Relaxed point defects in CdZn2Sn3N6 (Pna21)

Each is one defect in a periodic cell, named by the atoms that it adds and removes. Nearby atoms may have rearranged, and its site needn't be the most stable one. Unless it was free, the lattice is the bulk crystal's, which may come from another functional.

One interstitial N atom (Cd8N49Sn24Zn16, charge +2, atomic moments summing to 0.7 μB), loosely relaxed in r2SCAN+rVV10:
97
Lattice="0 6.8504 -5.5429 0 6.8504 5.5429 17.7362 0 0" pbc="T T T"
N 0.238 7.442 -3.662
N 12.296 4.372 -3.537
N 3.52 5.853 -3.529
N 9.355 6.022 -3.503
N 12.422 7.586 -3.487
N 6.369 7.686 -3.475
N 6.441 4.242 -3.323
N 15.236 5.953 -3.289
N 0.671 8.241 -2.883
Sn 14.161 4.242 -2.762
Sn 8.421 4.295 -2.792
Sn 5.468 5.948 -2.793
Sn 11.302 6.01 -2.783
Zn 8.332 7.681 -2.789
Zn 14.303 7.723 -2.767
Zn 5.53 9.43 -2.789
Cd 11.3 9.387 -2.784
Sn 2.486 4.266 -2.745
Sn 17.115 5.635 -2.645
Cd 2.96 7.708 -2.583
Zn 17.041 9.821 -2.616
N 5.398 2.458 -0.753
N 14.233 7.813 -0.754
N 5.37 9.299 -0.768
N 14.251 0.958 -0.735
N 17.212 2.645 -0.721
N 14.18 4.175 -0.704
N 2.473 4.272 -0.671
N 8.567 4.294 -0.735
N 11.347 5.995 -0.707
N 17.412 5.981 -0.669
N 5.316 6.087 -0.738
N 8.36 7.665 -0.733
N 17.189 9.497 -0.65
N 14.162 11.034 -0.704
N 2.469 11.124 -0.679
N 8.572 11.147 -0.737
N 2.489 0.866 -0.517
N 11.325 2.547 -0.525
N 11.318 9.397 -0.533
N 2.478 7.729 -0.433
Sn 0.49 0.913 -0.336
Sn 6.425 0.835 -0.01
Sn 12.33 0.831 0
Sn 9.338 2.522 -0.018
Sn 3.511 2.597 -0.003
Sn 15.244 2.581 0.009
Zn 0.551 4.267 0.033
Cd 6.438 4.287 -0.011
Zn 12.241 4.288 -0.012
Zn 3.448 5.963 0.028
Zn 9.392 6.009 -0.024
Cd 15.205 6 0.026
Sn 6.412 7.681 -0.023
Sn 12.317 7.683 -0.004
Sn 0.475 7.778 -0.032
Sn 9.334 9.371 -0.023
Sn 15.206 9.434 0.022
Sn 3.506 9.476 0.042
Cd 6.442 11.123 -0.036
Zn 12.227 11.14 -0.02
Zn 0.544 11.153 -0.003
Zn 3.446 12.82 -0.011
Cd 15.254 12.831 -0.007
Zn 9.396 12.861 -0.022
N 9.165 2.531 2.037
N 3.568 2.714 2.05
N 12.318 4.373 2.009
N 3.498 5.866 2.038
N 9.358 6.024 2.036
N 0.318 7.739 2.043
N 9.171 9.373 2.033
N 15.268 2.596 2.096
N 0.499 4.304 2.064
N 12.409 7.588 2.054
N 6.373 7.684 2.057
N 15.22 9.436 2.096
N 3.564 9.534 2.091
N 0.531 11.035 2.054
N 6.428 4.296 2.239
N 15.232 5.981 2.261
Sn 8.416 4.31 2.75
Sn 17.209 5.99 2.712
Cd 2.508 7.703 2.71
Zn 17.152 9.396 2.714
Sn 2.462 4.274 2.79
Sn 14.191 4.271 2.784
Sn 5.414 6 2.776
Sn 11.302 6.004 2.757
Zn 8.329 7.681 2.751
Zn 14.281 7.722 2.786
Zn 5.491 9.385 2.769
Cd 11.29 9.382 2.766
N 11.347 6.002 4.834
N 17.399 5.969 4.777
N 5.33 6.09 4.832
N 8.368 7.666 4.81

One interstitial N atom (Cd8N49Sn24Zn16, charge -2, atomic moments summing to 0.8 μB), loosely relaxed in r2SCAN+rVV10:
97
Lattice="0 6.8504 -5.5429 0 6.8504 5.5429 17.7362 0 0" pbc="T T T"
N 10.446 7.493 -4.494
N 12.317 4.493 -3.603
N 3.492 5.877 -3.478
N 0.327 7.736 -3.459
N 6.357 7.684 -3.446
N 12.687 7.665 -3.431
N 9.167 5.81 -3.305
N 15.334 5.999 -3.32
N 9.108 9.468 -3.345
N 6.349 4.211 -3.237
Sn 11.231 6.174 -2.944
Sn 14.202 4.347 -2.819
Sn 17.283 5.953 -2.761
Zn 8.356 7.637 -2.774
Zn 14.492 7.774 -2.766
Cd 11.35 9.405 -2.833
Zn 17.22 9.463 -2.771
Sn 2.465 4.261 -2.743
Sn 5.418 5.973 -2.74
Cd 2.476 7.709 -2.745
Zn 5.485 9.402 -2.741
Sn 8.33 4.115 -2.635
N 14.225 0.992 -0.787
N 14.223 4.232 -0.764
N 11.333 6.062 -0.817
N 14.217 11.029 -0.752
N 5.351 2.451 -0.709
N 11.375 2.649 -0.66
N 17.235 2.608 -0.704
N 2.482 4.266 -0.663
N 17.452 5.976 -0.702
N 5.325 6.077 -0.679
N 8.352 7.66 -0.697
N 14.318 7.835 -0.745
N 5.391 9.311 -0.711
N 17.26 9.458 -0.701
N 2.484 11.117 -0.665
N 8.561 11.202 -0.661
N 17.423 12.825 -0.695
N 8.553 4.148 -0.587
N 11.32 9.418 -0.563
N 2.437 0.87 -0.48
N 2.465 7.719 -0.491
Zn 12.258 4.346 -0.148
Zn 9.404 5.945 -0.074
Sn 12.359 7.704 -0.107
Zn 12.272 11.151 -0.08
Sn 6.405 0.833 0.014
Sn 0.449 0.902 0.021
Sn 12.27 0.854 -0.001
Sn 3.467 2.579 0.043
Sn 15.241 2.603 -0.044
Zn 0.53 4.261 0.016
Zn 3.415 5.98 0.02
Cd 15.288 6.002 0.012
Sn 0.479 7.75 0.014
Sn 6.418 7.677 0.023
Sn 3.49 9.433 0.026
Sn 9.338 9.385 -0.034
Sn 15.293 9.465 0.005
Zn 0.535 11.119 0.016
Zn 3.391 12.834 0.039
Cd 15.222 12.881 -0.027
Sn 9.459 2.364 0.143
Cd 6.43 4.257 0.068
Cd 6.437 11.148 0.056
Zn 9.44 12.873 0.072
N 12.375 4.384 1.888
N 15.328 2.656 2.035
N 9.368 6.027 2.003
N 12.425 7.63 1.951
N 9.158 9.311 2.021
N 3.546 2.681 2.101
N 0.51 4.275 2.08
N 3.46 5.896 2.052
N 0.286 7.738 2.072
N 6.347 7.68 2.099
N 3.507 9.502 2.084
N 15.241 9.495 2.078
N 0.519 11.099 2.078
N 6.38 4.312 2.319
N 15.271 6.009 2.26
Sn 11.353 6.012 2.646
Sn 14.236 4.278 2.731
Zn 14.288 7.76 2.74
Cd 11.329 9.464 2.681
Sn 2.456 4.273 2.799
Sn 8.383 4.387 2.816
Sn 5.363 6.012 2.818
Sn 17.239 5.966 2.789
Zn 8.339 7.641 2.764
Cd 2.424 7.708 2.808
Zn 5.412 9.363 2.806
Zn 17.179 9.456 2.778
N 11.465 5.937 4.665
N 8.302 7.654 4.793
N 5.285 6.089 4.877

One interstitial Cd atom (Cd9N48Sn24Zn16, charge +2), loosely relaxed in r2SCAN+rVV10:
97
Lattice="0 6.8504 -5.5429 0 6.8504 5.5429 17.7362 0 0" pbc="T T T"
N 12.301 4.365 -3.517
N 3.444 5.884 -3.464
N 9.324 5.993 -3.48
N 12.374 7.565 -3.478
N 0.257 7.758 -3.485
N 9.149 9.356 -3.481
N 15.191 9.418 -3.456
N 6.364 7.67 -3.437
N 6.383 4.252 -3.273
N 15.224 5.967 -3.249
Sn 2.467 4.172 -2.888
Sn 8.378 4.281 -2.771
Sn 5.388 5.976 -2.777
Sn 11.276 5.982 -2.767
Sn 17.202 5.977 -2.818
Zn 8.329 7.652 -2.758
Zn 14.265 7.711 -2.762
Cd 2.41 7.757 -2.847
Zn 5.478 9.382 -2.765
Cd 11.301 9.381 -2.765
Sn 14.185 4.254 -2.742
Zn 17.099 9.418 -2.725
N 17.035 2.397 -0.771
N 2.605 4.23 -0.76
N 17.529 6.115 -0.755
N 5.382 2.423 -0.722
N 14.162 4.17 -0.686
N 8.582 4.265 -0.719
Zn 1.854 6.014 -0.737
N 11.324 5.968 -0.696
N 5.46 6.059 -0.725
N 8.385 7.649 -0.702
N 14.215 7.79 -0.74
N 5.382 9.249 -0.747
N 17.054 9.584 -0.687
N 8.525 11.11 -0.703
N 14.079 11.063 -0.73
N 11.271 12.818 -0.697
N 2.47 11.088 -0.587
N 17.35 12.796 -0.644
N 2.401 0.839 -0.523
N 11.311 2.522 -0.517
N 2.224 7.872 -0.543
N 11.311 9.375 -0.516
Sn 0.413 0.848 0.004
Sn 6.43 0.814 0.037
Sn 12.264 0.781 0.01
Sn 3.492 2.485 0.02
Sn 9.343 2.496 0.007
Sn 15.123 2.503 0.015
Cd 6.508 4.201 0.023
Zn 12.224 4.265 -0.002
Zn 9.394 5.978 0.007
Cd 15.239 5.978 -0.003
Sn 12.298 7.647 0.005
Sn 6.464 7.677 0.031
Sn 3.503 9.379 0.007
Sn 9.342 9.357 0.011
Sn 15.099 9.475 0.013
Zn 0.479 11.132 0.027
Cd 6.404 11.087 0.023
Zn 12.187 11.132 0.001
Zn 3.389 12.824 0.034
Zn 9.349 12.824 0.005
Cd 15.185 12.818 0.035
Cd 0.29 4.063 0.149
Sn 0.255 7.983 0.106
Zn 3.954 5.545 0.28
N 12.299 4.365 2.014
N 3.54 2.681 2.07
N 3.508 5.822 2.124
N 9.328 5.988 2.063
N 12.371 7.563 2.058
N 0.261 7.735 2.131
N 6.37 7.663 2.105
N 3.565 9.428 2.059
N 9.148 9.361 2.063
N 15.165 9.423 2.081
N 0.461 11.081 2.113
N 15.252 5.965 2.236
N 0.477 4.246 2.307
N 6.395 4.271 2.276
Sn 8.39 4.275 2.783
Sn 14.193 4.266 2.762
Sn 11.279 5.981 2.772
Cd 2.425 7.655 2.751
Zn 8.337 7.653 2.781
Zn 14.264 7.692 2.759
Zn 5.48 9.369 2.796
Cd 11.298 9.377 2.776
Zn 17.083 9.44 2.773
Sn 2.452 4.226 2.888
Sn 5.438 5.988 2.876
Sn 17.19 5.971 2.854
N 8.354 7.647 4.838
N 14.153 7.747 4.777
N 5.302 6.075 4.915

One interstitial Zn atom (Cd8N48Sn24Zn17, charge +2), loosely relaxed in r2SCAN+rVV10:
97
Lattice="0 6.8504 -5.5429 0 6.8504 5.5429 17.7362 0 0" pbc="T T T"
N 3.467 5.896 -3.457
N 9.384 6.058 -3.518
N 12.419 7.606 -3.514
N 0.311 7.725 -3.498
N 6.382 7.703 -3.365
N 15.264 5.977 -3.31
N 6.44 4.32 -3.206
Sn 2.41 4.269 -2.764
Sn 8.476 4.33 -2.842
Sn 14.243 4.258 -2.799
Sn 11.348 6.015 -2.801
Sn 17.233 5.955 -2.784
Cd 2.432 7.745 -2.781
Zn 14.324 7.717 -2.802
Cd 11.323 9.403 -2.8
Zn 17.15 9.422 -2.798
Sn 5.373 6.01 -2.722
Zn 8.363 7.678 -2.744
Zn 5.494 9.342 -2.626
N 8.741 4.299 -0.783
N 14.251 7.81 -0.78
N 17.225 2.583 -0.727
N 2.463 4.244 -0.677
N 14.176 4.167 -0.744
N 11.37 6.014 -0.725
N 17.424 5.957 -0.73
N 8.34 7.654 -0.69
N 5.373 9.298 -0.652
N 17.212 9.449 -0.737
N 14.156 11.015 -0.746
N 8.52 11.149 -0.731
N 17.388 12.78 -0.736
N 2.378 0.736 -0.583
N 5.347 2.521 -0.639
N 5.294 6.051 -0.623
N 11.313 9.399 -0.554
N 2.468 11.1 -0.634
N 11.361 2.534 -0.546
N 2.415 7.758 -0.521
N 5.316 13.009 -0.544
Cd 6.689 4.307 -0.273
Sn 3.34 2.436 -0.117
Zn 3.287 6.046 -0.086
Sn 0.39 0.85 -0.018
Sn 12.365 0.815 -0.028
Sn 9.409 2.505 -0.004
Sn 15.252 2.578 -0.032
Zn 0.479 4.246 -0.005
Zn 12.27 4.293 -0.038
Zn 9.46 6.04 -0.008
Cd 15.249 5.976 -0.034
Sn 0.41 7.743 -0.02
Sn 12.352 7.696 -0.025
Sn 9.343 9.374 -0.036
Sn 15.248 9.436 -0.028
Zn 0.473 11.093 0.009
Zn 12.25 11.138 -0.04
Cd 15.233 12.811 -0.015
Zn 9.406 12.863 -0.038
Sn 6.437 0.911 0.114
Sn 6.41 7.669 0.069
Sn 3.464 9.427 0.071
Cd 6.417 11.142 0.06
Zn 3.376 12.795 0.067
Zn 4.672 4.305 1.179
N 9.133 2.552 2.044
N 15.231 2.578 2.044
N 3.556 2.755 1.985
N 12.321 4.38 1.985
N 12.403 7.595 2.03
N 0.282 7.708 2.04
N 9.184 9.388 2.02
N 15.243 9.425 2.05
N 12.341 11.237 1.986
N 0.457 4.248 2.055
N 3.556 5.795 2.058
N 9.341 6.034 2.052
N 6.388 7.766 2.147
N 3.537 9.513 2.133
N 0.476 11.093 2.058
N 15.234 5.972 2.214
N 6.34 4.368 2.308
Sn 8.382 4.328 2.75
Sn 14.223 4.254 2.74
Sn 11.32 6.005 2.74
Cd 2.404 7.665 2.691
Zn 14.312 7.715 2.734
Cd 11.344 9.407 2.745
Sn 17.192 5.951 2.754
Zn 8.367 7.709 2.788
Zn 17.174 9.429 2.753
Zn 5.467 9.462 2.816
Sn 2.343 4.252 2.853
Sn 5.428 6.166 2.977
N 11.335 6.003 4.816
N 8.344 7.694 4.848
N 14.262 7.797 4.757

One interstitial Sn atom (Cd8N48Sn25Zn16, charge +4), loosely relaxed in r2SCAN+rVV10:
97
Lattice="0 6.8504 -5.5429 0 6.8504 5.5429 17.7362 0 0" pbc="T T T"
N 3.44 5.876 -3.588
N 9.344 6.042 -3.47
N 0.266 7.735 -3.522
N 6.36 7.672 -3.515
N 12.247 7.743 -3.492
N 6.353 4.282 -3.361
N 15.227 9.452 -3.426
N 12.343 4.469 -3.347
N 15.312 5.939 -3.288
Sn 2.462 4.24 -2.827
Sn 8.305 4.343 -2.845
Sn 17.338 5.935 -2.802
Sn 5.328 5.995 -2.824
Zn 8.245 7.644 -2.783
Cd 2.449 7.706 -2.827
Zn 14.615 7.655 -2.763
Zn 5.403 9.373 -2.835
Zn 17.26 9.448 -2.774
Sn 14.283 4.272 -2.706
Sn 11.243 6.069 -2.685
Cd 12.809 9.292 -1.741
N 5.365 2.431 -0.813
N 2.467 4.257 -0.752
N 8.492 4.339 -0.786
N 5.286 6.081 -0.774
N 5.37 9.29 -0.822
N 2.461 11.095 -0.753
N 14.306 0.932 -0.684
N 17.242 2.595 -0.722
N 17.447 5.973 -0.748
N 8.354 7.647 -0.73
N 14.182 7.82 -0.652
N 17.232 9.435 -0.727
N 14.143 10.975 -0.739
N 8.584 11.097 -0.723
N 2.448 0.848 -0.575
N 14.212 4.154 -0.65
N 11.314 5.984 -0.608
N 2.464 7.707 -0.584
N 11.302 12.778 -0.584
Sn 9.055 2.481 -0.271
N 11.216 2.502 -0.305
Zn 12.321 4.326 -0.159
N 11.345 9.304 -0.157
Sn 12.395 0.736 -0.103
Sn 3.452 2.573 -0.06
Zn 3.375 5.967 -0.067
Cd 15.365 5.985 -0.057
Sn 6.353 7.67 -0.06
Sn 3.468 9.423 -0.056
Cd 6.35 11.104 -0.054
Zn 3.357 12.802 -0.064
Sn 6.29 0.779 -0.045
Sn 0.491 0.881 -0.029
Sn 15.336 2.569 0.03
Zn 0.553 4.261 -0.033
Cd 6.304 4.278 -0.047
Zn 9.323 5.991 0.01
Sn 0.513 7.738 -0.03
Sn 9.298 9.325 0.03
Zn 0.553 11.107 -0.041
Zn 9.322 12.828 0.038
Cd 15.342 12.779 0.01
Sn 15.351 9.435 0.074
Zn 12.236 11.18 0.213
Sn 12.33 7.505 0.331
Sn 11.071 2.63 1.822
N 9.068 2.552 1.921
N 3.52 2.656 1.992
N 0.474 4.243 2.024
N 3.436 5.87 1.952
N 6.347 7.667 2.013
N 0.301 7.755 2.02
N 3.54 9.508 1.996
N 0.494 11.074 2.013
N 12.299 4.305 2.07
N 9.331 5.957 2.063
N 9.147 9.383 2.116
N 15.232 9.441 2.128
N 6.345 4.265 2.196
N 15.324 6.081 2.195
N 12.392 7.503 2.373
Sn 2.449 4.244 2.717
Sn 14.39 4.401 2.72
Sn 5.323 5.996 2.706
Sn 17.338 5.98 2.744
Zn 8.238 7.634 2.694
Cd 2.47 7.712 2.723
Zn 5.428 9.383 2.707
Cd 11.283 9.446 2.738
Sn 8.264 4.318 2.789
Zn 14.41 7.743 2.845
Zn 17.248 9.444 2.774
Sn 11.198 5.913 2.906
N 5.265 6.037 4.761
N 17.418 5.961 4.8
N 8.269 7.539 4.763

One interstitial Sn atom (Cd8N48Sn25Zn16, charge +2), loosely relaxed in r2SCAN+rVV10:
97
Lattice="0 6.8504 -5.5429 0 6.8504 5.5429 17.7362 0 0" pbc="T T T"
N 3.435 5.918 -3.503
N 12.413 7.569 -3.51
N 0.294 7.763 -3.487
N 12.377 4.44 -3.437
N 6.306 7.726 -3.416
N 9.115 9.422 -3.439
N 6.36 4.317 -3.279
N 15.279 5.998 -3.307
N 9.255 6.036 -3.225
Cd 11.297 9.354 -2.902
Sn 2.411 4.301 -2.757
Sn 17.262 5.998 -2.769
Zn 14.356 7.734 -2.816
Cd 2.434 7.761 -2.762
Zn 17.205 9.466 -2.77
Sn 14.331 4.281 -2.705
Sn 5.317 6.024 -2.735
Sn 11.308 6.041 -2.693
Zn 8.201 7.772 -2.678
Zn 5.401 9.443 -2.723
Sn 8.279 4.299 -2.636
N 14.274 7.864 -0.8
Zn 10.824 11.185 -0.842
N 8.128 0.98 -0.685
N 14.246 1.027 -0.737
N 5.275 2.556 -0.732
N 17.231 2.629 -0.711
N 14.199 4.208 -0.675
N 2.409 4.331 -0.683
N 17.399 6.011 -0.711
N 5.244 6.08 -0.684
N 5.36 9.352 -0.703
N 17.306 9.452 -0.715
N 14.43 11.015 -0.734
N 2.463 11.164 -0.679
N 8.72 11.208 -0.671
N 8.486 4.34 -0.597
N 11.342 6.048 -0.625
N 8.213 7.629 -0.65
N 11.094 9.31 -0.585
N 2.445 0.915 -0.503
N 11.27 2.567 -0.548
N 2.473 7.75 -0.514
Zn 12.29 4.274 -0.054
Sn 12.384 7.785 -0.081
Sn 0.469 0.929 0.003
Sn 12.331 0.865 -0.04
Sn 9.299 2.588 0.039
Sn 15.297 2.615 0.021
Sn 3.38 2.663 0.03
Zn 0.479 4.303 0.007
Zn 3.338 6.006 0.022
Zn 9.358 6.04 0.018
Cd 15.273 6.035 0.018
Sn 0.503 7.747 0.008
Sn 15.392 9.399 0.016
Sn 3.433 9.485 0.024
Zn 0.527 11.143 0.01
Cd 6.346 11.176 0.032
Zn 3.334 12.87 0.024
Cd 15.368 12.939 -0.02
Sn 6.195 0.934 0.061
Cd 6.318 4.315 0.097
Sn 6.256 7.677 0.056
Sn 9.155 9.248 0.133
Sn 9.384 13.203 0.188
Zn 12.915 11.487 0.278
N 12.358 4.33 1.965
N 3.442 5.919 2.046
N 12.462 7.729 1.963
N 15.252 2.602 2.086
N 3.519 2.729 2.084
N 0.467 4.28 2.063
N 9.386 6.085 2.114
N 6.329 7.717 2.127
N 0.291 7.753 2.058
N 15.262 9.448 2.087
N 3.506 9.566 2.076
N 0.47 11.132 2.064
N 9.126 9.416 2.168
N 15.252 6.016 2.263
N 6.382 4.338 2.358
Sn 11.444 6.074 2.516
Cd 11.311 9.449 2.743
Sn 2.408 4.306 2.793
Sn 14.267 4.284 2.767
Sn 8.366 4.376 2.759
Sn 5.316 6.046 2.831
Sn 17.246 5.989 2.769
Zn 8.25 7.694 2.809
Cd 2.428 7.756 2.791
Zn 14.354 7.757 2.783
Zn 5.389 9.439 2.791
Zn 17.219 9.465 2.779
N 11.952 5.901 4.524
N 17.462 6.005 4.818
N 5.269 6.116 4.884

One interstitial Sn atom (Cd8N48Sn25Zn16, charge +3, atomic moments summing to 0.7 μB), relaxed in r2SCAN+rVV10:
97
Lattice="0 6.8504 -5.5429 0 6.8504 5.5429 17.7362 0 0" pbc="T T T"
N 3.424 5.918 -3.541
N 12.437 7.469 -3.547
N 6.318 7.703 -3.473
N 0.258 7.773 -3.488
N 9.344 6.025 -3.431
N 15.237 9.44 -3.382
N 6.345 4.322 -3.314
N 12.39 4.439 -3.272
N 15.226 5.962 -3.271
Cd 11.188 9.215 -2.943
Sn 2.42 4.296 -2.782
Sn 5.305 6.026 -2.769
Sn 17.251 5.996 -2.768
Cd 2.425 7.75 -2.78
Zn 5.392 9.424 -2.782
Sn 8.281 4.3 -2.744
Zn 8.196 7.735 -2.746
Zn 14.336 7.731 -2.736
Zn 17.213 9.482 -2.734
Sn 11.283 6.025 -2.584
Sn 14.325 4.241 -2.53
Zn 12.064 10.862 -0.985
N 5.353 2.503 -0.771
N 5.332 9.327 -0.765
N 14.275 1.013 -0.716
N 17.238 2.642 -0.701
N 2.445 4.31 -0.709
N 8.485 4.356 -0.706
N 17.395 6.022 -0.711
N 5.239 6.11 -0.719
N 8.263 7.67 -0.713
N 14.226 7.893 -0.726
N 17.189 9.519 -0.684
N 14.105 11.103 -0.685
N 2.456 11.152 -0.708
N 8.531 11.156 -0.719
N 11.161 9.237 -0.632
N 2.465 0.91 -0.537
N 11.254 2.639 -0.514
N 14.184 4.203 -0.492
N 11.309 6.011 -0.522
N 2.41 7.76 -0.535
Sn 12.358 1.005 -0.054
Sn 6.284 0.871 0.006
Sn 0.51 0.952 0.006
Sn 3.441 2.64 -0.011
Sn 9.26 2.605 -0.019
Zn 0.524 4.318 -0.005
Cd 6.31 4.329 0.017
Zn 3.325 6.021 -0.013
Zn 9.299 6.056 0.018
Cd 15.3 6.084 0.038
Sn 6.296 7.697 -0.001
Sn 12.357 7.715 0.046
Sn 0.443 7.799 -0.004
Sn 9.235 9.326 0.021
Sn 3.426 9.466 -0.007
Zn 0.539 11.149 0.01
Cd 6.288 11.146 -0.006
Zn 3.35 12.86 -0.015
Sn 9.381 12.886 0.014
Cd 15.458 12.949 -0.012
Sn 15.343 2.601 0.095
Zn 12.251 4.302 0.109
Sn 15.262 9.499 0.057
Zn 13.085 12.151 0.717
N 9.072 2.55 2.032
N 3.509 2.704 2.043
N 3.431 5.917 2.007
N 3.512 9.564 2.046
N 0.468 4.277 2.054
N 9.294 6.051 2.092
N 6.33 7.718 2.076
N 12.422 7.66 2.105
N 0.285 7.786 2.051
N 9.136 9.414 2.077
N 15.229 9.466 2.132
N 0.462 11.139 2.062
N 12.293 4.337 2.247
N 6.344 4.315 2.266
N 15.291 6.048 2.296
Sn 8.309 4.329 2.729
Sn 14.318 4.33 2.741
Sn 11.269 6.086 2.653
Zn 8.239 7.71 2.729
Cd 11.274 9.46 2.735
Sn 2.427 4.292 2.76
Sn 5.318 6.038 2.766
Sn 17.302 6.006 2.759
Cd 2.438 7.757 2.758
Zn 14.357 7.76 2.799
Zn 5.397 9.43 2.75
Zn 17.211 9.481 2.782
N 11.372 6.033 4.821
N 17.487 6.022 4.815
N 5.276 6.113 4.82
N 8.313 7.691 4.835

One interstitial Sn atom (Cd8N48Sn25Zn16, charge +1, atomic moments summing to 0.7 μB), loosely relaxed in r2SCAN+rVV10:
97
Lattice="0 6.8504 -5.5429 0 6.8504 5.5429 17.7362 0 0" pbc="T T T"
N 3.431 5.916 -3.497
N 12.409 7.566 -3.52
N 0.298 7.757 -3.478
N 9.112 9.419 -3.457
N 12.381 4.434 -3.448
N 6.294 7.728 -3.412
N 6.35 4.317 -3.27
N 15.28 5.997 -3.307
N 9.246 6.039 -3.232
Cd 11.291 9.355 -2.899
Sn 17.256 5.995 -2.761
Zn 14.346 7.734 -2.823
Cd 2.438 7.759 -2.753
Zn 17.202 9.461 -2.765
Sn 2.41 4.301 -2.75
Sn 14.328 4.277 -2.712
Sn 5.318 6.025 -2.729
Sn 11.303 6.035 -2.701
Zn 8.198 7.78 -2.68
Zn 5.405 9.45 -2.719
Sn 8.281 4.301 -2.648
Zn 10.818 11.214 -0.865
N 14.273 7.858 -0.805
N 8.114 0.993 -0.687
N 14.243 1.029 -0.735
N 5.272 2.558 -0.726
N 17.23 2.627 -0.701
N 14.202 4.21 -0.682
N 2.406 4.332 -0.675
N 17.397 6.009 -0.703
N 5.244 6.09 -0.678
N 8.215 7.637 -0.658
N 5.356 9.363 -0.698
N 17.311 9.445 -0.709
N 14.452 11.007 -0.736
N 2.456 11.165 -0.67
N 8.707 11.228 -0.666
N 11.272 2.563 -0.563
N 8.486 4.356 -0.608
N 11.342 6.046 -0.631
N 11.1 9.332 -0.579
N 2.441 0.917 -0.494
N 2.473 7.75 -0.505
Sn 12.309 0.841 -0.056
Zn 12.283 4.268 -0.07
Sn 12.375 7.79 -0.084
Sn 0.467 0.927 0.011
Sn 9.299 2.601 0.024
Sn 15.288 2.615 0.022
Sn 3.381 2.664 0.037
Zn 0.477 4.3 0.015
Zn 3.347 6.005 0.03
Cd 15.262 6.033 0.023
Zn 9.357 6.055 0.015
Sn 0.506 7.741 0.017
Sn 15.391 9.384 0.019
Sn 3.436 9.487 0.029
Zn 0.521 11.138 0.017
Cd 6.374 11.184 0.034
Zn 3.338 12.869 0.029
Cd 15.355 12.941 -0.02
Sn 6.193 0.932 0.065
Cd 6.33 4.321 0.095
Sn 6.267 7.69 0.056
Sn 9.151 9.265 0.129
Sn 9.381 13.221 0.193
Zn 12.918 11.459 0.265
N 12.369 4.32 1.941
N 12.474 7.721 1.959
N 15.259 2.601 2.087
N 3.513 2.729 2.091
N 0.467 4.278 2.073
N 3.443 5.916 2.054
N 9.38 6.098 2.101
N 6.32 7.721 2.129
N 0.296 7.75 2.068
N 15.27 9.443 2.089
N 3.499 9.565 2.082
N 0.468 11.13 2.072
N 9.123 9.413 2.172
N 15.257 6.012 2.266
N 6.385 4.333 2.353
Sn 11.443 6.062 2.499
Cd 11.306 9.439 2.729
Sn 2.409 4.306 2.802
Sn 14.261 4.282 2.768
Sn 8.377 4.379 2.759
Sn 5.326 6.04 2.831
Sn 17.244 5.987 2.776
Zn 8.249 7.696 2.806
Cd 2.435 7.752 2.8
Zn 14.347 7.753 2.787
Zn 5.389 9.44 2.795
Zn 17.216 9.461 2.787
N 12.039 5.873 4.484
N 17.459 6.003 4.826
N 5.263 6.115 4.886

N in place of one Cd atom (Cd7N49Sn24Zn16, charge +1), loosely relaxed in r2SCAN+rVV10:
96
Lattice="0 6.8504 -5.5429 0 6.8504 5.5429 17.7362 0 0" pbc="T T T"
N 12.35 4.382 -3.538
N 3.464 5.888 -3.493
N 9.376 6.026 -3.507
N 12.423 7.596 -3.488
N 0.327 7.736 -3.473
N 6.383 7.664 -3.408
N 15.28 5.981 -3.301
Sn 5.414 5.879 -2.936
Sn 2.427 4.268 -2.777
Sn 8.422 4.306 -2.801
Sn 14.251 4.268 -2.78
Sn 11.331 6.004 -2.784
Sn 17.25 5.967 -2.773
Cd 2.465 7.735 -2.763
Zn 8.378 7.677 -2.782
Zn 14.332 7.721 -2.785
Cd 11.312 9.403 -2.791
Zn 17.196 9.446 -2.777
Zn 5.461 9.352 -2.723
N 14.265 0.955 -0.757
N 8.571 4.316 -0.772
N 14.27 7.815 -0.758
N 17.234 2.607 -0.709
N 5.506 3.06 -0.72
N 14.193 4.177 -0.721
N 2.43 4.306 -0.695
N 5.562 5.432 -0.729
N 11.37 5.999 -0.706
N 17.427 5.979 -0.713
N 8.391 7.634 -0.725
N 5.374 9.027 -0.701
N 17.246 9.469 -0.712
N 14.19 11.034 -0.714
N 2.557 11.112 -0.651
N 8.633 11.147 -0.736
N 2.499 0.945 -0.496
N 11.342 2.549 -0.523
N 2.447 7.711 -0.503
N 11.334 9.387 -0.536
Cd 6.423 11.11 -0.253
N 5.999 4.282 -0.2
Sn 12.354 0.835 -0.004
Sn 0.483 0.923 0.013
Sn 9.354 2.593 -0.029
Sn 15.265 2.581 -0.007
Sn 3.454 2.689 0.027
Zn 0.466 4.264 0.021
Zn 12.276 4.287 -0.018
Zn 9.417 5.965 -0.031
Cd 15.263 5.984 0.004
Sn 6.497 7.482 0.047
Sn 12.359 7.683 -0.01
Sn 0.439 7.755 0.001
Sn 9.355 9.373 -0.01
Sn 15.273 9.441 -0.007
Zn 0.544 11.116 0.002
Zn 12.261 11.139 -0.022
Cd 15.295 12.836 -0.011
Zn 3.399 12.886 0.018
Zn 9.41 12.861 -0.012
Sn 6.469 1.031 0.054
Zn 3.155 5.966 0.101
Sn 3.507 9.389 0.051
N 9.149 2.548 2.026
N 12.349 4.378 2.012
N 9.36 6.018 2.038
N 12.425 7.586 2.05
N 9.188 9.374 2.042
N 6.479 11.108 2.021
N 15.261 2.586 2.072
N 3.57 2.687 2.068
N 0.523 4.258 2.081
N 3.484 5.899 2.055
N 0.316 7.736 2.062
N 6.397 7.679 2.112
N 15.255 9.434 2.071
N 3.57 9.532 2.113
N 0.491 11.104 2.06
N 15.288 5.976 2.26
Zn 5.526 9.472 2.635
Sn 8.38 4.317 2.74
Sn 2.467 4.264 2.814
N 6.349 4.272 2.77
Sn 14.25 4.264 2.769
Sn 5.379 6.035 2.845
Sn 11.323 5.999 2.755
Sn 17.262 5.965 2.778
Cd 2.438 7.729 2.798
Zn 8.384 7.678 2.778
Zn 14.332 7.718 2.758
Cd 11.34 9.401 2.765
Zn 17.188 9.442 2.767
N 11.354 6.011 4.832
N 17.485 5.989 4.834
N 8.369 7.719 4.834
N 5.288 6.36 4.899
